Relaxed structures from a DFT study of interstitial Hf in Si (Fd-3m)

They can include metastable forms, forms that only their symmetry keeps from distorting, and reference structures, such as a clean host or a free molecule. Many lattices were held, and may come from another functional. Learned potentials proposed many of the starting structures, and made any amorphous part.

A supercell with the defect (1 Hf and 216 Si atoms, charge +2), relaxed in HSE06:
217
Lattice="16.3327 0 0 0 0 16.3327 0 -16.3327 0" pbc="T T T"
Si 6.12 -15.651 0.681
Si 0.722 -15.618 0.71
Si 11.502 -15.464 0.747
Si 3.415 -12.919 0.684
Si 8.823 -12.905 0.663
Si 14.324 -12.89 0.708
Si 0.69 -10.197 0.684
Si 6.122 -10.201 0.68
Si 11.569 -10.203 0.681
Si 3.41 -7.489 0.679
Si 8.843 -7.488 0.687
Si 14.293 -7.491 0.681
Si 0.705 -4.787 0.663
Si 6.122 -4.767 0.686
Si 11.55 -4.776 0.7
Si 8.834 -2.06 0.7
Si 14.481 -2.105 0.746
Si 3.409 -2.042 0.681
Si 4.765 -14.289 2.045
Si 15.658 -14.285 2.049
Si 2.043 -11.567 2.042
Si 7.473 -11.558 2.049
Si 12.932 -11.549 2.049
Si 4.762 -8.848 2.046
Si 10.205 -8.849 2.044
Si 15.655 -8.846 2.045
Si 2.053 -6.137 2.049
Si 7.482 -6.128 2.045
Si 12.931 -6.14 2.043
Si 4.762 -3.406 2.044
Si 7.47 -0.68 2.043
Si 10.111 -14.213 2.138
Si 15.729 -3.498 2.137
Si 10.197 -3.413 2.053
Si 2.062 -0.68 2.05
Si 12.909 -0.701 2.061
Si 8.811 -15.675 3.439
Si 14.292 -15.652 3.399
Si 3.414 -15.65 3.415
Si 0.686 -12.924 3.409
Si 6.121 -12.928 3.406
Si 11.587 -12.905 3.427
Si 3.402 -10.208 3.405
Si 8.844 -10.206 3.405
Si 14.294 -10.198 3.413
Si 0.682 -7.489 3.405
Si 6.122 -7.489 3.405
Si 11.563 -7.489 3.407
Si 3.405 -4.766 3.405
Si 8.836 -4.773 3.413
Si 14.268 -4.799 3.438
Si 11.55 -2.06 3.416
Si 0.705 -2.024 3.427
Si 6.122 -2.047 3.406
Si 2.045 -14.289 4.766
Si 7.467 -14.285 4.782
Si 12.929 -14.295 4.77
Si 4.763 -11.567 4.767
Si 10.201 -11.558 4.776
Si 15.654 -11.565 4.766
Si 2.043 -8.848 4.766
Si 7.483 -8.848 4.767
Si 12.929 -8.843 4.767
Si 4.763 -6.128 4.766
Si 10.205 -6.128 4.768
Si 15.659 -6.143 4.781
Si 2.052 -3.41 4.776
Si 7.482 -3.406 4.768
Si 12.931 -3.403 4.78
Si 4.769 -0.682 4.768
Si 10.207 -0.68 4.779
Si 15.648 -0.682 4.771
Si 6.116 -15.653 6.134
Si 11.569 -15.651 6.13
Si 0.682 -15.649 6.123
Si 3.403 -12.928 6.127
Si 8.844 -12.928 6.128
Si 14.295 -12.929 6.123
Si 0.683 -10.208 6.127
Si 6.124 -10.208 6.126
Si 11.57 -10.201 6.127
Si 3.403 -7.487 6.126
Si 8.844 -7.489 6.127
Si 14.29 -7.494 6.133
Si 0.682 -4.766 6.128
Si 6.122 -4.767 6.127
Si 11.564 -4.767 6.128
Si 3.408 -2.04 6.128
Si 8.844 -2.047 6.127
Si 14.293 -2.042 6.13
Si 4.759 -14.288 7.49
Si 10.205 -14.289 7.484
Si 15.655 -14.289 7.483
Si 2.044 -11.567 7.486
Si 7.483 -11.567 7.487
Si 12.931 -11.565 7.479
Si 15.655 -8.851 7.49
Si 4.763 -8.848 7.486
Si 10.204 -8.848 7.487
Si 2.043 -6.128 7.487
Si 7.483 -6.128 7.486
Si 12.929 -6.129 7.481
Si 4.762 -3.407 7.488
Si 10.205 -3.406 7.487
Si 15.655 -3.406 7.485
Si 2.045 -0.68 7.48
Si 7.481 -0.682 7.481
Si 12.93 -0.681 7.484
Si 3.404 -15.654 8.845
Si 14.293 -15.651 8.838
Si 8.835 -15.65 8.836
Si 0.682 -12.929 8.843
Si 6.123 -12.928 8.846
Si 11.565 -12.919 8.835
Si 3.403 -10.208 8.846
Si 8.844 -10.208 8.847
Si 14.29 -10.206 8.846
Si 0.682 -7.488 8.847
Si 6.124 -7.487 8.847
Si 11.571 -7.489 8.84
Si 3.401 -4.767 8.848
Si 8.845 -4.766 8.845
Si 14.294 -4.775 8.836
Si 0.69 -2.045 8.835
Si 6.122 -2.04 8.842
Si 11.569 -2.042 8.841
Si 2.049 -14.285 10.2
Si 7.483 -14.289 10.205
Si 12.932 -14.279 10.185
Si 4.764 -11.567 10.206
Si 10.208 -11.566 10.206
Si 15.659 -11.562 10.201
Si 2.044 -8.847 10.206
Si 7.483 -8.848 10.206
Si 12.931 -8.841 10.205
Si 4.763 -6.127 10.207
Si 10.201 -6.137 10.197
Si 15.653 -6.126 10.205
Si 2.043 -3.402 10.206
Si 7.474 -3.41 10.198
Si 12.931 -3.411 10.187
Si 4.769 -0.68 10.204
Si 10.199 -0.679 10.187
Si 15.664 -0.679 10.186
Si 0.7 -15.668 11.55
Si 11.539 -15.618 11.527
Si 14.275 -12.911 11.55
Si 11.587 -4.787 11.544
Si 14.324 -2.069 11.527
Si 8.823 -2.024 11.545
Si 6.126 -15.649 11.567
Si 3.406 -12.928 11.567
Si 8.84 -12.924 11.563
Si 0.682 -10.204 11.568
Si 6.123 -10.207 11.567
Si 11.565 -10.197 11.559
Si 3.403 -7.488 11.568
Si 8.844 -7.489 11.568
Si 14.295 -7.484 11.567
Si 0.686 -4.77 11.563
Si 6.121 -4.766 11.568
Si 3.414 -2.045 11.559
Si 12.903 -0.706 12.777
Si 4.767 -14.289 12.927
Si 10.2 -14.284 12.923
Si 15.709 -14.233 12.873
Si 2.049 -11.562 12.924
Si 7.484 -11.565 12.929
Si 12.932 -11.547 12.918
Si 4.76 -8.85 12.928
Si 10.205 -8.846 12.928
Si 15.655 -8.843 12.927
Si 2.045 -6.126 12.929
Si 7.469 -6.142 12.924
Si 12.93 -6.131 12.933
Si 10.113 -3.497 12.854
Si 4.765 -3.406 12.928
Si 15.659 -3.41 12.923
Si 2.064 -0.679 12.918
Si 7.478 -0.682 12.934
Si 11.504 -2.104 14.102
Si 14.365 -15.583 14.216
Si 3.412 -15.651 14.29
Si 8.85 -15.651 14.289
Si 0.7 -12.91 14.307
Si 6.127 -12.929 14.287
Si 11.541 -12.889 14.258
Si 3.403 -10.206 14.293
Si 8.837 -10.198 14.288
Si 14.293 -10.199 14.29
Si 0.682 -7.484 14.288
Si 6.116 -7.494 14.293
Si 11.569 -7.491 14.289
Si 3.413 -4.774 14.288
Si 8.812 -4.798 14.315
Si 14.292 -4.76 14.29
Si 0.722 -2.069 14.258
Si 6.12 -2.042 14.29
Hf 12.936 -0.674 15.647
Si 2.064 -14.279 15.651
Si 7.48 -14.295 15.653
Si 12.902 -14.142 15.679
Si 4.77 -11.565 15.651
Si 10.2 -11.549 15.65
Si 15.664 -11.547 15.65
Si 2.045 -8.841 15.652
Si 7.483 -8.842 15.653
Si 12.93 -8.845 15.653
Si 4.768 -6.128 15.653
Si 10.207 -6.139 15.651
Si 15.649 -6.131 15.653
Si 2.062 -3.411 15.651
Si 7.47 -3.403 15.652
Si 12.91 -3.421 15.674
Si 4.766 -0.681 15.652
Si 10.187 -0.699 15.673
Si 15.804 -0.707 15.68
